Relaxed point defects in CuNa3Nb4La8O24 (P-1)

Each is one defect in a periodic cell, named by the atoms that it adds and removes. Nearby atoms may have rearranged, and its site needn't be the most stable one. Unless it was free, the lattice is the bulk crystal's, which may come from another functional.

Nb in place of one O atom (Cu2La16Na6Nb9O47, charge +1, atomic moments summing to 1.8 μB), loosely relaxed in r2SCAN:
80
Lattice="7.8434 -8.205 0.0141 8.1608 0.0883 -8.0744 0.4901 8.1472 8.0919" pbc="T T T"
La 14.395 -6.003 -6.031
La 10.509 -1.726 -5.933
O 8.453 -0.568 -5.942
O 12.629 -4.366 -5.848
O 8.684 1.889 -4.687
O 10.265 -3.544 -4.408
O 12.577 -2.056 -4.361
O 6.295 0.507 -4.396
Nb 8.218 0.082 -3.992
Na 8.427 4.029 -3.97
Nb 12.136 -3.975 -3.804
O 11.63 -5.867 -3.576
O 7.69 -1.815 -3.55
O 10.106 -0.353 -3.504
O 14.039 -4.357 -3.443
La 9.674 -6.464 -2.131
La 5.831 -2.297 -2.096
O 8.003 0.736 -2.149
O 11.859 -3.32 -2.009
La 5.963 1.843 -2.024
O 8.665 -4.343 -1.946
La 14.102 -2.245 -1.87
La 9.78 -2.116 -1.882
O 4.683 -0.247 -1.949
O 12.871 -0.183 -1.792
La 10.208 1.68 -1.775
O 9.237 3.83 -1.837
O 2.191 -0.435 -0.756
O 6.089 -4.501 -0.512
O 7.62 -2.211 -0.453
O 3.558 1.94 -0.473
O 6.64 3.626 -0.483
O 8.153 6.008 -0.469
O 12.08 1.991 -0.253
O 10.429 -0.472 -0.183
Nb 7.999 -4.175 -0.09
Nb 4.056 0.043 -0.059
Na 4.371 4.019 -0.019
Nb 8.534 4.127 -0.001
Nb 12.44 0.058 0.129
O 8.319 -6.125 0.215
O 5.923 0.714 0.221
Cu 0.559 0.041 0.302
O 9.913 -3.708 0.443
O 12.854 -1.906 0.471
O 4.438 -1.834 0.499
O 9.03 2.187 0.489
Cu 7.485 -0.515 0.648
O 14.313 0.407 0.59
O 10.401 4.682 0.627
O 3.42 0.336 1.833
Nb 9.472 0.434 1.824
O 7.561 -4.085 1.883
La 6.623 2.257 1.924
La 2.298 2.388 1.88
O 7.864 4.348 1.888
La 10.859 -2.185 1.997
O 11.721 0.395 1.961
La 10.934 2.799 2.029
La 6.819 6.43 2.039
La 6.061 -2.373 2.17
O 4.518 3.413 2.199
O 9.038 1.789 3.448
O 4.99 5.889 3.493
O 2.465 4.433 3.65
O 6.264 0.751 3.743
O 9.998 -0.742 3.822
Nb 7.988 -0.116 3.901
Na 12.373 -0.053 4.021
Na 8.511 4.058 4.019
Na 4.141 0.075 4.055
Nb 4.369 3.961 4.145
O 7.502 -1.998 4.372
O 6.276 3.642 4.577
O 3.878 2.213 4.819
La 2.01 5.977 5.822
O 8.124 0.48 5.856
O 4.09 4.908 5.88
La 6.124 1.77 6.1
Na 4.393 4.168 7.965

Nb in place of one O atom (Cu2La16Na6Nb9O47, charge +3, atomic moments summing to 1.7 μB), loosely relaxed in r2SCAN:
80
Lattice="7.8434 -8.205 0.0141 8.1608 0.0883 -8.0744 0.4901 8.1472 8.0919" pbc="T T T"
La 14.458 -5.863 -5.953
La 10.519 -1.723 -5.982
O 12.473 -4.579 -5.886
O 8.408 -0.603 -5.93
O 8.749 1.905 -4.562
O 12.734 -2.128 -4.495
O 10.274 -3.535 -4.44
O 6.296 0.522 -4.421
Nb 12.193 -3.995 -3.967
Nb 8.186 0.044 -4.022
Na 12.347 0.046 -3.969
Na 8.434 4.134 -4.017
O 14.076 -4.47 -3.562
O 10.094 -0.403 -3.605
O 11.633 -5.867 -3.502
O 7.653 -1.838 -3.541
O 11.961 -3.324 -2.113
La 5.816 -2.385 -2.084
O 7.957 0.714 -2.131
La 9.857 -6.498 -1.985
La 14.14 -2.285 -2.017
La 9.863 -2.203 -2.039
La 10.155 1.805 -1.974
La 5.911 1.943 -2.037
O 8.808 -4.385 -1.868
O 4.734 -0.242 -1.891
O 9.075 3.89 -1.823
O 12.901 -0.25 -1.732
O 6.186 -4.548 -0.578
O 7.74 -2.22 -0.507
Cu 7.444 -0.346 -0.549
O 6.524 3.757 -0.541
O 2.227 -0.457 -0.446
O 10.258 -0.41 -0.44
O 3.748 1.922 -0.378
O 8.012 6.094 -0.368
O 11.879 1.95 -0.275
Na 4.021 -4.081 0.013
Nb 8.068 -4.143 -0.025
Na 12.155 -4.079 0.01
Nb 4.15 -0.009 -0.008
Nb 8.369 4.216 0.018
Nb 12.35 0.044 0.113
O 8.344 -6.076 0.419
O 4.563 -1.898 0.422
Cu 0.54 0.167 0.415
O 8.759 2.2 0.404
O 6.081 0.545 0.454
O 10.329 4.688 0.54
O 9.938 -3.743 0.642
O 12.595 -1.854 0.647
O 14.087 0.482 0.76
Nb 9.262 0.408 1.179
O 7.433 -3.833 1.868
O 3.601 0.277 1.907
O 11.236 0.273 1.89
O 7.822 4.341 1.923
La 6.309 -1.801 2.042
La 2.399 2.303 1.986
La 10.77 2.769 1.991
La 6.57 2.221 2.096
La 6.729 6.446 2.062
La 10.728 -2.18 2.231
O 4.523 3.486 2.209
O 8.886 1.616 3.058
O 4.94 5.891 3.622
O 6.409 0.388 3.65
O 2.48 4.413 3.805
Nb 8.318 -0.11 4.032
Na 12.363 0.017 4.013
Na 8.524 4.023 4.078
Nb 4.394 3.932 4.152
O 7.752 -1.94 4.408
O 6.313 3.52 4.477
O 10.188 -0.546 4.587
O 3.901 2.115 4.677
O 8.146 0.837 5.79
O 4.186 4.671 5.993
La 6.094 1.777 6.102
La 2.179 5.871 6.12

Nb in place of one O atom (Cu2La16Na6Nb9O47, charge +5, atomic moments summing to 1.5 μB), loosely relaxed in r2SCAN:
80
Lattice="7.8434 -8.205 0.0141 8.1608 0.0883 -8.0744 0.4901 8.1472 8.0919" pbc="T T T"
La 14.424 -5.842 -6.039
La 10.523 -1.759 -5.962
O 8.419 -0.677 -6.002
O 12.407 -4.616 -5.902
O 6.288 0.489 -4.564
O 8.717 1.92 -4.629
O 10.221 -3.604 -4.488
O 12.595 -2.115 -4.49
Nb 8.163 0.053 -4.1
Nb 12.137 -4.01 -3.998
Na 4.068 0.054 -4.016
Na 12.32 0.065 -3.967
Na 8.413 4.148 -4.016
O 10.09 -0.4 -3.745
O 14.054 -4.362 -3.642
O 7.668 -1.83 -3.574
O 11.657 -5.899 -3.483
O 7.983 0.748 -2.24
O 11.893 -3.4 -2.12
La 5.937 -2.532 -2.053
La 9.86 -2.16 -2.122
La 5.951 2.069 -2.124
La 14.046 -2.28 -1.957
La 10.141 1.826 -2.007
La 9.908 -6.324 -1.878
O 8.754 -4.312 -1.903
O 9.029 3.883 -1.84
O 5.25 -0.265 -1.659
O 12.744 -0.256 -1.745
Cu 7.198 -0.237 -0.811
O 6.497 3.766 -0.56
O 6.224 -4.607 -0.493
O 7.781 -2.186 -0.459
O 2.309 -0.406 -0.466
O 10.15 -0.378 -0.493
O 4.028 1.864 -0.469
O 7.981 6.058 -0.364
O 11.874 1.971 -0.293
Na 3.99 -4.061 0.024
Nb 8.12 -4.08 0.011
Nb 4.122 -0.082 -0.029
Na 4.321 4.11 0.004
Nb 8.348 4.179 0.025
Nb 12.299 0.062 0.126
O 8.533 -6.051 0.337
O 8.843 2.167 0.303
O 4.592 -1.912 0.483
Cu 0.461 0.263 0.497
O 10.297 4.695 0.532
O 9.989 -3.765 0.637
O 12.589 -1.85 0.605
O 14.072 0.495 0.657
O 6.884 0.196 1.022
Nb 8.987 0.252 0.989
O 11.102 0.25 1.794
O 7.489 -3.845 1.885
O 3.916 0.384 1.855
La 10.707 2.667 1.918
O 7.775 4.223 1.913
La 2.415 2.307 2.047
La 6.718 6.424 2.032
La 10.78 -2.169 2.211
La 6.272 -1.874 2.18
La 6.4 2.203 2.186
O 4.455 3.579 2.228
O 8.766 1.332 2.86
O 4.933 5.929 3.617
O 6.397 0.475 3.892
O 2.446 4.518 3.881
Na 8.496 4.071 4.036
Nb 4.346 4.016 4.19
Nb 8.293 -0.022 4.268
O 7.748 -1.874 4.493
O 6.273 3.521 4.505
O 10.183 -0.448 4.635
O 3.846 2.165 4.598
O 8.163 0.823 5.965
O 4.183 4.729 6.023
La 5.997 1.769 6.141
La 2.101 5.842 6.116

Nb in place of one O atom (Cu2La16Na6Nb9O47, charge -1), loosely relaxed in r2SCAN:
80
Lattice="7.8434 -8.205 0.0141 8.1608 0.0883 -8.0744 0.4901 8.1472 8.0919" pbc="T T T"
La 14.404 -5.926 -5.995
La 10.493 -1.753 -6.031
O 12.535 -4.506 -5.871
O 8.491 -0.529 -5.886
O 12.661 -2.076 -4.571
O 8.699 1.933 -4.574
O 10.279 -3.499 -4.418
O 6.303 0.542 -4.386
Na 8.026 -4.076 -4.021
Nb 8.212 0.087 -3.983
Na 12.268 0.083 -3.99
Na 8.404 4.124 -4.011
Nb 12.218 -3.903 -3.934
O 11.624 -5.816 -3.556
O 14.055 -4.416 -3.463
O 7.66 -1.809 -3.536
O 10.084 -0.332 -3.406
La 9.698 -6.415 -2.136
O 11.914 -3.285 -2.076
La 5.792 -2.335 -2.1
O 7.923 0.685 -2.06
O 4.648 -0.253 -1.962
La 5.878 1.885 -2.03
O 8.686 -4.32 -1.895
La 9.836 -2.166 -1.869
La 14.161 -2.288 -1.823
O 12.871 -0.263 -1.776
La 10.18 1.674 -1.788
O 9.209 3.825 -1.837
O 2.135 -0.43 -0.688
O 6.1 -4.56 -0.569
O 3.538 1.961 -0.486
O 6.617 3.632 -0.496
O 7.548 -2.192 -0.429
O 12.055 1.955 -0.313
O 8.144 6.047 -0.334
Na 3.954 -4.037 -0.064
O 10.485 -0.623 -0.11
Cu 7.679 -0.133 -0.135
Cu 0.098 0.019 -0.067
Nb 3.997 0.032 -0.083
Nb 7.972 -4.13 -0.024
Na 4.376 4.026 -0.01
Nb 8.536 4.083 0.034
Nb 12.448 0.033 0.155
O 5.851 0.705 0.272
O 8.28 -6.068 0.423
O 4.458 -1.849 0.412
O 9.912 -3.705 0.482
O 12.93 -1.94 0.511
O 8.969 2.148 0.491
O 14.344 0.415 0.641
O 10.44 4.665 0.569
O 3.412 0.303 1.832
Nb 9.38 0.312 1.833
O 7.411 -3.87 1.883
La 6.305 -1.823 1.941
La 2.307 2.367 1.922
O 7.908 4.318 1.938
La 10.892 -2.153 2.017
O 11.691 0.408 1.961
La 6.704 2.154 1.997
La 6.868 6.411 2.046
La 10.849 2.727 2.053
O 4.547 3.358 2.19
O 9.057 1.769 3.51
O 5.038 5.862 3.545
O 2.476 4.4 3.64
O 6.248 0.568 3.755
O 10.08 -0.755 3.905
Nb 8.099 -0.109 3.99
Na 12.388 -0.026 4.008
Nb 4.376 3.92 4.102
O 6.281 3.551 4.522
O 7.647 -1.998 4.602
O 3.836 2.166 4.766
O 4.106 4.803 5.897
La 2.04 5.94 5.868
O 8.108 0.609 6.024
La 6.059 1.728 6.09

Nb in place of one O atom (Cu2La16Na6Nb9O47, charge -3), loosely relaxed in r2SCAN:
80
Lattice="7.8434 -8.205 0.0141 8.1608 0.0883 -8.0744 0.4901 8.1472 8.0919" pbc="T T T"
La 10.509 -1.723 -6.08
La 14.417 -5.894 -6.012
O 12.502 -4.53 -5.892
O 8.496 -0.55 -5.903
O 12.72 -2.081 -4.561
O 8.702 1.926 -4.612
O 6.28 0.495 -4.478
O 10.281 -3.475 -4.448
Na 8.053 -4.083 -4.017
Nb 12.208 -3.903 -3.974
Nb 8.195 0.094 -4.011
Na 12.314 0.08 -3.979
Na 8.435 4.132 -4.016
O 11.622 -5.811 -3.541
O 14.064 -4.436 -3.536
O 7.662 -1.813 -3.52
O 10.063 -0.318 -3.384
La 9.739 -6.599 -2.075
O 11.941 -3.284 -2.104
La 5.758 -2.337 -2.131
O 7.824 0.766 -2.149
La 5.815 1.981 -2.01
O 8.725 -4.398 -1.902
La 14.189 -2.251 -1.918
La 9.829 -2.204 -1.901
O 4.66 -0.219 -1.918
O 9.134 3.822 -1.863
O 12.895 -0.25 -1.765
La 10.116 1.688 -1.775
O 6.536 3.725 -0.558
O 6.111 -4.667 -0.543
O 7.507 -2.26 -0.499
O 2.181 -0.453 -0.42
Cu 7.625 -0.214 -0.401
O 3.592 1.965 -0.444
O 11.96 1.948 -0.279
O 8.072 6.125 -0.342
O 10.493 -0.693 -0.206
Nb 7.99 -4.171 -0.064
Na 3.993 -4.074 -0.051
Nb 4.106 0.026 -0.008
Na 4.358 4.098 0.013
Nb 8.465 4.107 0.022
Nb 12.396 0.017 0.161
O 5.939 0.725 0.314
O 8.315 -6.096 0.448
O 4.532 -1.871 0.412
O 8.894 2.198 0.435
O 9.925 -3.691 0.498
O 10.436 4.725 0.52
O 12.869 -1.934 0.56
O 14.266 0.423 0.695
Nb 9.254 0.322 1.502
O 7.432 -3.871 1.859
O 3.53 0.316 1.905
La 2.34 2.359 1.903
O 7.907 4.373 1.95
La 6.423 -1.77 1.966
O 11.451 0.334 1.954
La 10.8 2.737 1.995
La 6.83 6.434 2.041
La 10.802 -2.119 2.085
La 6.73 2.176 2.094
O 4.567 3.343 2.209
O 8.997 1.773 3.301
O 2.472 4.38 3.616
O 5.013 5.873 3.584
O 6.375 0.525 3.757
Nb 8.358 -0.171 3.863
Na 12.374 0.005 4.009
Nb 4.35 3.911 4.115
O 7.721 -1.998 4.542
O 6.285 3.544 4.498
O 10.258 -0.537 4.659
O 3.813 2.153 4.752
O 4.118 4.758 5.928
La 6.118 1.667 6.034
O 8.103 0.608 6.071
La 2.042 5.948 6.121
Cu 8.35 -0.048 8.04

Nb in place of one O atom (Cu2La16Na6Nb9O47, charge +2, atomic moments summing to 2.5 μB), loosely relaxed in r2SCAN:
80
Lattice="7.8434 -8.205 0.0141 8.1608 0.0883 -8.0744 0.4901 8.1472 8.0919" pbc="T T T"
La 14.446 -5.878 -5.98
La 10.521 -1.727 -6
O 12.474 -4.571 -5.897
O 8.418 -0.593 -5.946
O 8.736 1.909 -4.587
O 10.272 -3.541 -4.456
O 12.712 -2.116 -4.51
O 6.294 0.524 -4.432
Nb 12.192 -3.98 -3.977
Nb 8.191 0.046 -4.042
Na 12.321 0.065 -3.967
Na 8.427 4.138 -4.015
O 14.069 -4.469 -3.577
O 10.087 -0.401 -3.607
O 11.629 -5.863 -3.519
O 7.665 -1.828 -3.537
O 7.949 0.737 -2.15
O 11.95 -3.345 -2.11
La 5.835 -2.402 -2.085
La 5.9 1.941 -2.072
La 9.839 -6.5 -1.987
La 14.123 -2.274 -1.953
La 9.865 -2.196 -2.024
O 8.782 -4.376 -1.885
O 4.794 -0.25 -1.874
La 10.151 1.788 -1.921
O 9.094 3.9 -1.853
O 12.866 -0.249 -1.744
O 6.181 -4.555 -0.567
Cu 7.508 -0.332 -0.576
O 7.734 -2.225 -0.501
O 6.545 3.724 -0.55
O 2.269 -0.449 -0.429
O 10.288 -0.408 -0.429
O 3.818 1.908 -0.409
O 8.044 6.084 -0.381
O 11.939 1.966 -0.292
Nb 8.065 -4.155 -0.034
Na 4.006 -4.072 0.001
Nb 4.185 -0.007 0.003
Na 4.347 4.091 0.002
Nb 8.398 4.153 0.009
Nb 12.296 0.04 0.11
Cu 0.477 0.136 0.327
O 8.915 2.223 0.331
O 8.359 -6.084 0.423
O 4.583 -1.903 0.429
O 10.352 4.694 0.547
O 9.964 -3.775 0.571
O 12.665 -1.884 0.571
O 6.155 0.472 0.556
O 14.074 0.466 0.766
Nb 9.127 0.321 1.362
O 7.457 -3.841 1.867
O 3.603 0.292 1.907
O 11.231 0.285 1.896
O 7.812 4.316 1.91
La 6.328 -1.808 2.048
La 2.39 2.312 1.996
La 10.773 2.729 1.983
La 6.739 6.439 2.023
La 10.715 -2.165 2.116
La 6.538 2.22 2.174
O 4.524 3.47 2.206
O 8.847 1.67 3.106
O 4.948 5.905 3.588
O 6.372 0.423 3.771
O 2.462 4.459 3.753
Na 12.354 0 4.008
Nb 8.286 -0.125 4.08
Nb 4.353 3.986 4.144
Na 8.522 4.015 4.067
O 7.742 -1.944 4.492
O 6.282 3.54 4.481
O 10.174 -0.481 4.649
O 3.85 2.159 4.657
O 8.131 0.863 5.871
O 4.166 4.717 5.984
La 6.058 1.764 6.091
La 2.13 5.9 6.124

Nb in place of one O atom (Cu2La16Na6Nb9O47, charge +4, atomic moments summing to 0.9 μB), loosely relaxed in r2SCAN:
80
Lattice="7.8434 -8.205 0.0141 8.1608 0.0883 -8.0744 0.4901 8.1472 8.0919" pbc="T T T"
La 10.53 -1.707 -5.967
La 14.463 -5.858 -5.941
O 12.459 -4.601 -5.87
O 8.405 -0.599 -5.932
O 12.722 -2.136 -4.49
O 8.758 1.909 -4.53
O 10.269 -3.555 -4.446
O 6.3 0.518 -4.418
Nb 12.192 -3.996 -3.955
Nb 8.189 0.038 -4.025
Na 12.362 0.045 -3.969
Na 8.425 4.153 -4.011
O 14.073 -4.464 -3.551
O 7.656 -1.852 -3.559
O 10.099 -0.413 -3.618
O 11.635 -5.87 -3.475
O 11.944 -3.317 -2.108
La 5.833 -2.375 -2.088
La 9.847 -2.213 -2.057
O 7.971 0.687 -2.127
La 14.126 -2.298 -2.021
La 10.157 1.825 -2.009
La 5.919 1.937 -2.049
La 9.877 -6.466 -1.937
O 8.796 -4.381 -1.872
O 4.772 -0.251 -1.868
O 9.059 3.902 -1.822
O 12.939 -0.234 -1.732
O 6.177 -4.556 -0.551
Cu 7.468 -0.327 -0.552
O 7.726 -2.227 -0.502
O 2.24 -0.429 -0.461
O 10.27 -0.392 -0.454
O 6.518 3.722 -0.506
O 3.817 1.922 -0.378
O 11.887 1.946 -0.285
O 7.987 6.088 -0.348
Na 4.024 -4.074 0.03
Nb 8.066 -4.137 -0.015
Na 12.151 -4.078 -0.003
Nb 4.162 -0.017 0.008
Nb 8.356 4.224 0.014
Nb 12.374 0.046 0.1
O 8.757 2.146 0.337
O 8.361 -6.08 0.41
Cu 0.565 0.162 0.433
O 4.524 -1.905 0.454
O 6.103 0.459 0.544
O 10.322 4.692 0.533
O 9.944 -3.746 0.618
O 12.602 -1.849 0.639
O 14.087 0.48 0.786
Nb 9.313 0.419 1.136
O 7.456 -3.842 1.877
O 11.191 0.245 1.878
O 3.598 0.304 1.913
O 7.843 4.285 1.921
La 6.304 -1.8 2.049
La 2.386 2.306 2.002
La 10.757 2.795 1.965
La 6.461 2.259 2.074
La 6.734 6.435 2.078
La 10.744 -2.222 2.213
O 4.476 3.547 2.205
O 8.88 1.534 2.938
O 6.436 0.354 3.544
O 4.948 5.903 3.636
O 2.469 4.442 3.852
Na 12.36 0.021 4.022
Nb 8.311 -0.087 4.077
Na 8.513 4.01 4.076
Nb 4.378 3.961 4.167
O 7.738 -1.915 4.445
O 6.3 3.508 4.447
O 10.174 -0.534 4.563
O 3.905 2.122 4.645
O 8.133 0.902 5.75
O 4.196 4.658 6.01
La 6.068 1.828 6.123
La 2.185 5.875 6.125

Nb in place of one O atom (Cu2La16Na6Nb9O47, charge -2, atomic moments summing to 0.8 μB), loosely relaxed in r2SCAN:
80
Lattice="7.8434 -8.205 0.0141 8.1608 0.0883 -8.0744 0.4901 8.1472 8.0919" pbc="T T T"
La 10.51 -1.718 -6.075
La 14.439 -5.892 -6.004
O 12.504 -4.556 -5.894
O 8.484 -0.549 -5.898
O 12.722 -2.092 -4.573
O 8.724 1.923 -4.584
O 10.287 -3.48 -4.451
O 6.294 0.507 -4.446
Na 8.047 -4.078 -4.019
Nb 12.215 -3.913 -3.976
Nb 8.201 0.076 -4.014
Na 12.323 0.072 -3.985
Na 8.439 4.134 -4.018
O 11.626 -5.815 -3.541
O 14.072 -4.441 -3.545
O 7.667 -1.816 -3.504
O 10.075 -0.331 -3.418
La 9.755 -6.593 -2.076
O 11.95 -3.284 -2.115
La 5.769 -2.353 -2.1
O 7.873 0.759 -2.13
La 5.849 1.966 -2.019
O 8.738 -4.403 -1.907
La 14.201 -2.267 -1.935
La 9.841 -2.211 -1.925
O 4.676 -0.222 -1.915
O 9.123 3.848 -1.853
O 12.88 -0.273 -1.767
La 10.123 1.731 -1.833
O 6.121 -4.639 -0.56
O 6.526 3.743 -0.578
O 7.545 -2.246 -0.485
O 2.201 -0.465 -0.412
Cu 7.613 -0.249 -0.415
O 3.619 1.952 -0.44
O 11.918 1.936 -0.267
O 8.066 6.145 -0.339
O 10.43 -0.626 -0.235
Nb 8.01 -4.177 -0.067
Na 3.991 -4.083 -0.04
Nb 4.12 0.028 -0.01
Na 4.355 4.097 0
Nb 8.438 4.124 0.03
Nb 12.373 0.012 0.124
O 5.971 0.698 0.341
O 8.317 -6.109 0.445
O 4.554 -1.868 0.408
O 8.833 2.182 0.438
O 9.941 -3.692 0.497
O 10.42 4.705 0.546
O 12.823 -1.922 0.57
O 14.211 0.45 0.712
Nb 9.268 0.361 1.482
O 7.454 -3.875 1.859
O 3.542 0.315 1.901
La 2.343 2.351 1.909
La 6.426 -1.791 1.977
O 11.423 0.282 1.952
La 10.793 2.738 2.016
O 7.863 4.383 1.951
La 6.8 6.447 2.039
La 10.774 -2.132 2.092
La 6.686 2.195 2.129
O 4.548 3.364 2.211
O 8.993 1.783 3.305
O 2.473 4.392 3.644
O 4.996 5.868 3.58
O 6.376 0.544 3.776
Nb 8.353 -0.153 3.866
Na 12.377 -0.001 4.009
Nb 4.353 3.922 4.127
O 7.715 -1.984 4.499
O 6.284 3.541 4.501
O 10.251 -0.538 4.642
O 3.83 2.15 4.748
O 4.121 4.752 5.942
La 6.13 1.672 6.047
O 8.114 0.607 6.056
La 2.056 5.95 6.111
Cu 8.376 -0.061 8.029

Nb in place of one Na atom (Cu2La16Na5Nb9O48, charge +4), loosely relaxed in r2SCAN:
80
Lattice="7.8434 -8.205 0.0141 8.1608 0.0883 -8.0744 0.4901 8.1472 8.0919" pbc="T T T"
La 14.36 -5.861 -6.083
La 10.417 -1.86 -6.145
O 8.453 -0.532 -5.97
O 12.336 -4.652 -5.861
O 10.231 -3.576 -4.473
O 6.332 0.53 -4.45
O 8.793 1.916 -4.515
O 12.64 -1.896 -4.438
Nb 8.171 0.09 -4.083
Na 8.403 4.155 -4.034
Nb 12.046 -4.179 -3.933
O 10.34 -0.331 -3.663
O 13.982 -4.446 -3.565
O 7.777 -1.796 -3.495
O 11.569 -5.947 -3.411
O 11.864 -3.34 -2.153
O 12.832 -0.212 -2.081
O 8.055 0.63 -2.134
La 5.938 -2.383 -1.975
La 14.092 -2.354 -1.978
La 9.837 -2.151 -2.031
La 10.144 1.839 -1.961
La 6.043 1.88 -2.006
O 8.692 -4.342 -1.863
O 4.76 -0.28 -1.87
O 9.045 3.911 -1.883
La 9.72 -6.468 -1.84
O 6.157 -4.498 -0.49
O 10.434 -0.393 -0.481
O 12.014 1.95 -0.468
O 6.525 3.66 -0.544
O 7.703 -2.144 -0.369
O 2.232 -0.51 -0.385
O 8.067 6.067 -0.359
O 3.701 1.867 -0.306
Nb 8.093 -4.086 0.018
Na 12.165 -4.092 0.017
Nb 4.186 -0.039 -0.041
Cu 8.214 0.015 -0.002
Cu 16.475 0.033 0.025
Nb 8.396 4.113 0.005
Nb 12.304 0.061 0.059
O 12.793 -1.844 0.329
O 8.424 -6.042 0.38
O 14.263 0.535 0.402
O 8.789 2.17 0.387
O 4.478 -1.928 0.487
O 6.064 0.415 0.499
O 10.332 4.517 0.51
O 9.965 -3.638 0.566
O 7.444 -3.89 1.905
O 11.734 0.305 1.889
O 7.797 4.365 1.885
La 6.772 6.489 1.861
La 10.444 -1.854 2.026
La 6.349 -1.822 1.978
La 2.398 2.376 2.004
La 10.55 2.406 2.002
O 3.663 0.233 2.098
La 6.652 2.178 2.05
O 8.437 -0.607 2.156
O 4.625 3.365 2.175
O 4.921 5.97 3.431
O 8.71 1.818 3.514
O 2.508 4.472 3.587
O 6.151 0.351 3.677
Nb 4.166 -0.031 4.049
Nb 4.442 4.203 3.955
Nb 8.32 -0.067 4.101
Na 12.411 -0.019 4.063
Na 8.488 4.083 4.056
O 7.696 -1.893 4.538
O 10.159 -0.51 4.468
O 3.85 1.918 4.455
O 6.257 3.601 4.497
O 4.151 4.679 5.881
O 8.04 0.558 5.99
La 2.125 5.885 6.107
La 6.07 1.88 6.163
Na 4.409 4.039 8.092

Nb in place of one Na atom (Cu2La16Na5Nb9O48, charge +3, atomic moments summing to 0.9 μB), loosely relaxed in r2SCAN:
80
Lattice="7.8434 -8.205 0.0141 8.1608 0.0883 -8.0744 0.4901 8.1472 8.0919" pbc="T T T"
La 14.374 -5.876 -6.067
La 10.414 -1.831 -6.129
O 8.425 -0.539 -6.002
O 12.343 -4.66 -5.863
O 10.239 -3.566 -4.476
O 6.338 0.526 -4.462
O 8.784 1.919 -4.517
O 12.674 -1.897 -4.406
Nb 8.207 0.069 -4.082
Na 16.247 -4.048 -4.02
Nb 12.047 -4.186 -3.938
O 10.257 -0.364 -3.714
O 13.982 -4.453 -3.569
O 7.759 -1.804 -3.493
O 11.567 -5.951 -3.424
O 11.865 -3.354 -2.152
O 8.047 0.632 -2.128
La 5.922 -2.376 -1.965
La 14.088 -2.349 -1.984
La 9.838 -2.156 -2.031
O 12.848 -0.217 -2.01
La 10.14 1.833 -1.957
La 6.046 1.859 -2.012
La 9.728 -6.484 -1.852
O 8.707 -4.345 -1.863
O 4.774 -0.272 -1.861
O 9.055 3.903 -1.881
O 6.162 -4.508 -0.504
O 10.422 -0.407 -0.477
O 12.003 1.948 -0.459
O 6.531 3.65 -0.544
O 7.697 -2.15 -0.376
O 2.236 -0.512 -0.411
O 8.061 6.063 -0.374
O 3.698 1.879 -0.317
Nb 8.087 -4.096 0.013
Na 12.166 -4.092 0.017
Nb 4.175 -0.022 -0.012
Cu 8.207 0.014 -0.006
Nb 12.316 0.044 0.031
Cu 16.467 0.032 0.024
Nb 8.404 4.12 0.007
O 12.796 -1.857 0.337
O 8.433 -6.038 0.395
O 14.262 0.536 0.428
O 8.795 2.174 0.395
O 4.49 -1.927 0.479
O 6.077 0.427 0.495
O 10.328 4.53 0.526
O 9.959 -3.629 0.565
O 7.436 -3.88 1.902
O 11.721 0.294 1.881
O 7.782 4.366 1.884
La 6.763 6.503 1.872
La 6.351 -1.812 1.98
La 10.44 -1.834 2.03
O 3.648 0.24 2.03
La 2.405 2.373 2.01
La 10.568 2.397 1.988
La 6.647 2.179 2.051
O 8.446 -0.611 2.151
O 4.624 3.378 2.173
O 4.924 5.974 3.445
O 8.728 1.827 3.511
O 2.506 4.477 3.589
O 6.234 0.386 3.734
Nb 4.165 -0.031 4.049
Nb 4.439 4.21 3.959
Nb 8.284 -0.046 4.101
Na 12.412 -0.019 4.063
Na 8.489 4.083 4.057
O 3.815 1.921 4.428
O 7.706 -1.896 4.54
O 10.152 -0.502 4.481
O 6.248 3.591 4.498
O 4.144 4.686 5.883
O 8.068 0.564 6.022
La 6.076 1.855 6.149
La 2.112 5.903 6.087
Na 4.409 4.04 8.092
